Relaxed structures: In0.5Ga0.5P/In0.375Al0.0625Ga0.5625P on GaAs(001)

Each layer is strained to the substrate's lattice, and an alloy is one quasirandom cell.

A superlattice of the two layers (AlGa24In23P48), relaxed in r2SCAN:
96
Lattice="7.9917 0 0 0 7.9917 0 0 0 33.6768" pbc="T T T"
Ga 4.056 4.012 0.681
Ga 7.931 4.016 0.697
Ga 4.066 7.969 0.67
In 7.939 7.978 0.744
P 2.004 3.999 1.899
P 2.134 0.003 2.011
P 5.986 4.078 2.071
P 5.868 7.899 2.184
In 2.055 2.041 3.491
Ga 5.95 5.95 3.509
In 2.042 5.958 3.49
In 5.957 2.03 3.553
P 7.888 5.991 4.84
P 0.026 1.99 4.972
P 4.101 5.884 4.971
P 3.988 2.109 5.105
Ga 4.036 4.038 6.438
In 7.965 4.032 6.429
In 7.957 7.945 6.434
In 4.03 7.954 6.436
P 2.113 4.106 7.79
P 5.889 4 7.898
P 1.999 7.879 7.908
P 5.992 0.005 8.015
In 2.043 2.032 9.246
Ga 2.045 5.954 9.238
Ga 5.961 5.964 9.248
Ga 5.953 2.037 9.264
P 0.009 5.881 10.474
P 7.89 2.115 10.586
P 4.001 5.994 10.613
P 4.103 1.991 10.727
Ga 7.962 4.039 11.933
In 7.972 7.957 11.912
Ga 4.023 4.031 11.965
Ga 4.036 7.95 11.999
P 1.988 4.002 13.2
P 2.077 0.001 13.31
P 6.001 4.11 13.29
P 5.936 7.873 13.4
In 5.996 2.031 14.731
In 1.991 2.039 14.785
In 1.99 5.959 14.792
Ga 5.995 5.953 14.767
P 7.869 5.901 16.213
P 4.114 5.971 16.162
P 4.021 2.011 16.251
P 7.96 2.09 16.297
In 4.062 4.019 17.735
Ga 7.924 4.013 17.656
In 4.075 7.965 17.701
In 7.924 7.971 17.687
P 1.871 4.024 18.977
P 2 7.971 19.096
P 6.122 4 19.214
P 6.005 7.989 19.335
In 1.956 2.039 20.517
Ga 6.037 2.033 20.586
In 1.955 5.958 20.566
Ga 6.038 5.96 20.593
P 4.076 2.111 21.904
P 4.086 5.885 21.92
P 7.911 1.999 22.023
P 7.901 5.994 22.04
In 4.012 0.005 23.318
Ga 7.952 0.002 23.333
Ga 4.026 3.995 23.312
Ga 7.959 3.994 23.325
P 1.994 3.991 24.606
P 1.878 0 24.712
P 5.993 3.994 24.65
P 6.093 0.002 24.753
Al 1.955 2.027 25.977
Ga 6.026 2.03 25.983
Ga 1.951 5.957 25.972
Ga 6.022 5.962 25.982
P 3.999 1.988 27.193
P 3.996 6.003 27.204
P 7.974 2.112 27.334
P 7.971 5.885 27.342
In 4.04 0.004 28.744
In 4.023 3.992 28.706
In 7.954 0.006 28.75
Ga 7.947 3.995 28.77
P 1.913 3.984 30.067
P 2.003 0.016 30.19
P 6.055 3.995 30.227
P 5.996 0.005 30.35
Ga 5.997 2.036 31.616
In 2.002 5.957 31.606
Ga 5.998 5.96 31.601
In 2.002 2.04 31.656
P 7.874 2.091 33.028
P 7.892 5.905 32.988
P 4.102 5.975 33.019
P 4.121 2.012 33.06
